Relaxed point defects in HfZr2N3 (P-3m1)

Each is one defect in a periodic cell, named by the atoms that it adds and removes. Nearby atoms may have rearranged, and its site needn't be the most stable one. Unless it was free, the lattice is the bulk crystal's, which may come from another functional.

Mo in place of one Hf atom (Hf8MoN27Zr18), relaxed in PBEsol:
54
Lattice="9.6192 0 0 -4.8096 8.3304 0 4.8096 2.7768 7.8616" pbc="T T T"
Mo 0.005 0.003 0.004
Hf 3.176 0.003 0.001
Hf 6.452 0.003 0.002
Hf -1.581 2.749 0.001
Hf 1.59 2.749 0.001
Hf 4.814 2.779 0.005
Hf -3.219 5.586 0.001
Hf 3.228 5.586 0.001
N 1.637 0.945 1.282
N 4.814 0.916 1.261
N 7.992 0.945 1.282
N 0.005 3.692 1.261
N 3.201 3.711 1.261
N 6.428 3.711 1.26
N 4.814 6.449 1.282
N -1.61 6.488 1.261
N 1.619 6.488 1.261
Zr 9.624 1.83 2.603
Zr 3.231 1.865 2.647
Zr 6.397 1.865 2.646
Zr 1.603 4.633 2.625
Zr 4.814 4.608 2.646
Zr 8.025 4.633 2.626
Zr 0.005 7.402 2.625
Zr 3.232 7.42 2.604
Zr 6.396 7.42 2.603
N 1.609 2.776 3.932
N 4.814 2.78 3.948
N 8.019 2.776 3.933
N 0.005 5.556 3.932
N 3.215 5.557 3.932
N 6.413 5.557 3.932
N -1.601 8.336 3.932
N 1.61 8.336 3.932
N 4.814 8.333 3.916
Zr 9.624 3.711 5.24
Zr 1.603 6.479 5.24
Zr 4.814 6.505 5.219
Zr 8.026 6.479 5.24
Zr 3.231 9.247 5.219
Zr 6.397 9.247 5.219
Zr 3.232 3.693 5.26
Zr 6.396 3.693 5.261
Zr 0.005 9.283 5.261
N 8.009 4.624 6.604
N 11.238 4.624 6.604
N 4.814 4.662 6.583
N 3.2 7.401 6.604
N 6.428 7.401 6.604
N 9.624 7.421 6.604
N 1.635 10.168 6.584
N 4.814 10.196 6.604
N 7.993 10.169 6.584
Hf 4.814 8.333 7.86
